Relaxed structures from a DFT study of WOCl4 adsorbed on bare NiAl(110)

They can include metastable forms and reference structures, such as a clean host or a free molecule. Learned potentials proposed many of the starting structures, and made any amorphous part.

A slab (Al32Cl4Ni32OW, net moment 0.9 μB), relaxed in r2SCAN+rVV10 with the first 32 atoms held:
70
Lattice="11.4299 0 0 -5.7149 8.0822 0 0 0 27" pbc="T T F"
Al 1.429 0 5
Al 4.286 0 5
Al 7.144 0 5
Al 10.001 0 5
Ni 0 2.021 5
Ni 2.857 2.021 5
Ni 5.715 2.021 5
Ni 8.572 2.021 5
Al -1.429 4.041 5
Al 1.429 4.041 5
Al 4.286 4.041 5
Al 7.144 4.041 5
Ni -2.857 6.062 5
Ni 0 6.062 5
Ni 2.857 6.062 5
Ni 5.715 6.062 5
Ni 0 0 7.021
Ni 2.857 0 7.021
Ni 5.715 0 7.021
Ni 8.572 0 7.021
Al -1.429 2.021 7.021
Al 1.429 2.021 7.021
Al 4.286 2.021 7.021
Al 7.144 2.021 7.021
Ni -2.857 4.041 7.021
Ni 0 4.041 7.021
Ni 2.857 4.041 7.021
Ni 5.715 4.041 7.021
Al -4.286 6.062 7.021
Al -1.429 6.062 7.021
Al 1.429 6.062 7.021
Al 4.286 6.062 7.021
Al 1.442 0.001 9.036
Al 7.125 0.002 9.001
Al 9.997 0.003 9.035
Ni 2.846 2.021 9.042
Ni 5.713 2.028 8.989
Ni 8.589 2.014 9.05
Al -1.43 4.041 9.01
Al 1.427 4.041 9.022
Al 4.288 4.043 9.014
Al 7.141 4.038 9.023
Ni 0.001 6.054 8.982
Ni 2.875 6.068 9.044
Al -1.413 8.081 9.007
Ni -0.004 2.01 9.079
Ni -2.875 6.062 9.067
Ni 5.718 6.074 9.075
Ni 2.951 0 10.888
Ni -2.849 4.04 10.898
Ni -0.017 4.021 10.895
Ni 2.869 4.042 10.897
Ni 5.701 4.063 10.906
Ni 0.002 8.081 10.924
Ni 2.765 8.078 10.873
Ni 5.722 8.062 10.942
Al 4.322 2.034 11.121
Al 7.104 2.046 11.121
Al -1.382 6.038 11.115
Al 1.389 6.038 11.106
Al 1.437 2.014 11.24
Al 9.96 2.038 11.292
Al 7.151 6.045 11.282
Al 4.269 6.069 11.266
O 9.922 1.537 13.144
W 11.108 0.268 13.41
Cl -4.042 6.496 13.491
Cl 1.498 1.876 13.581
Cl 3.958 6.428 13.618
Cl -5.683 8.078 15.69

A slab (Al32Cl4Ni32OW), relaxed in rev-vdW-DF2 with the first 32 atoms held:
70
Lattice="11.5225 0 0 -5.7612 8.1476 0 0 0 27.2187" pbc="T T F"
Al 1.441 0 5.04
Al 4.321 0 5.04
Al 7.202 0 5.04
Al 10.082 0 5.04
Ni 0 2.037 5.04
Ni 2.88 2.037 5.04
Ni 5.761 2.037 5.04
Ni 8.641 2.037 5.04
Al -1.441 4.074 5.04
Al 1.441 4.074 5.04
Al 4.321 4.074 5.04
Al 7.202 4.074 5.04
Ni -2.88 6.111 5.04
Ni 0 6.111 5.04
Ni 2.88 6.111 5.04
Ni 5.761 6.111 5.04
Ni 0 0 7.078
Ni 2.88 0 7.078
Ni 5.761 0 7.078
Ni 8.641 0 7.078
Al -1.441 2.037 7.078
Al 1.441 2.037 7.078
Al 4.321 2.037 7.078
Al 7.202 2.037 7.078
Ni -2.88 4.074 7.078
Ni 0 4.074 7.078
Ni 2.88 4.074 7.078
Ni 5.761 4.074 7.078
Al -4.321 6.111 7.078
Al -1.441 6.111 7.078
Al 1.441 6.111 7.078
Al 4.321 6.111 7.078
Al 1.452 0 9.108
Al 7.182 0.001 9.077
Al 10.079 0 9.106
Ni 2.87 2.038 9.113
Ni 5.758 2.046 9.062
Ni 8.658 2.027 9.12
Al -1.44 4.071 9.083
Al 1.438 4.071 9.097
Al 4.322 4.076 9.088
Al 7.198 4.07 9.096
Ni -2.897 6.109 9.137
Ni 0.001 6.099 9.053
Ni 2.897 6.114 9.114
Ni 5.766 6.12 9.14
Al -1.421 8.145 9.078
Ni -0.003 2.022 9.152
Ni -2.873 4.072 10.985
Ni -0.016 4.055 10.986
Ni 2.891 4.071 10.993
Ni 5.742 4.088 10.997
Ni -2.787 8.143 10.968
Ni 0.003 8.145 11.018
Ni 2.799 8.143 10.96
Ni 5.765 8.122 11.04
Al 4.352 2.042 11.227
Al 7.163 2.059 11.223
Al -1.396 6.087 11.218
Al 1.405 6.09 11.209
Al 1.444 2.023 11.335
Al 10.037 2.062 11.384
Al 4.303 6.114 11.36
Al 7.207 6.086 11.37
O 9.984 1.531 13.243
W 11.171 0.238 13.475
Cl -4.113 6.523 13.594
Cl 1.482 1.855 13.678
Cl 3.979 6.464 13.736
Cl -5.74 8.144 15.768

A slab (Al32Cl4Ni32OW, net moment 0.9 μB), relaxed in vdW-DF2 with the first 32 atoms held:
70
Lattice="11.7522 0 0 -5.8761 8.3101 0 0 0 27.7614" pbc="T T F"
Al 1.469 0 5.141
Al 4.407 0 5.141
Al 7.346 0 5.141
Al 10.283 0 5.141
Ni 0 2.078 5.141
Ni 2.938 2.078 5.141
Ni 5.876 2.078 5.141
Ni 8.814 2.078 5.141
Al -1.469 4.155 5.141
Al 1.469 4.155 5.141
Al 4.407 4.155 5.141
Al 7.346 4.155 5.141
Ni -2.938 6.233 5.141
Ni 0 6.233 5.141
Ni 2.938 6.233 5.141
Ni 5.876 6.233 5.141
Ni 0 0 7.219
Ni 2.938 0 7.219
Ni 5.876 0 7.219
Ni 8.814 0 7.219
Al -1.469 2.078 7.219
Al 1.469 2.078 7.219
Al 4.407 2.078 7.219
Al 7.346 2.078 7.219
Ni -2.938 4.155 7.219
Ni 0 4.155 7.219
Ni 2.938 4.155 7.219
Ni 5.876 4.155 7.219
Al -4.407 6.233 7.219
Al -1.469 6.233 7.219
Al 1.469 6.233 7.219
Al 4.407 6.233 7.219
Al 7.313 0.001 9.249
Ni 5.873 2.091 9.231
Ni -0.004 6.218 9.222
Al 1.478 0.003 9.301
Al 10.292 0.002 9.323
Ni -0.005 2.064 9.339
Ni 2.931 2.082 9.274
Ni 8.832 2.067 9.293
Al -1.474 4.154 9.271
Al 1.467 4.155 9.285
Al 4.413 4.161 9.275
Al 7.342 4.15 9.284
Ni -2.959 6.233 9.306
Ni 2.955 6.242 9.28
Ni 5.889 6.247 9.31
Al -1.447 8.307 9.258
Ni 3.041 0.003 11.189
Ni 5.87 -0.001 11.246
Ni -0.023 4.127 11.218
Ni -2.939 4.157 11.223
Ni 2.956 4.16 11.217
Ni 5.867 4.182 11.234
Ni 2.81 8.302 11.169
Ni -5.834 8.259 11.3
Al -1.426 6.209 11.447
Al 1.421 6.203 11.433
Al 4.445 2.093 11.454
Al 7.3 2.104 11.459
Al 1.496 2.073 11.573
Al 10.221 2.106 11.641
Al 4.383 6.235 11.597
Al -4.381 6.205 11.679
O 10.241 1.568 13.488
W 11.433 0.287 13.9
Cl 1.552 1.939 14.001
Cl -4.219 6.6 13.951
Cl 4.024 6.668 14.045
Cl 0.059 0.004 16.221
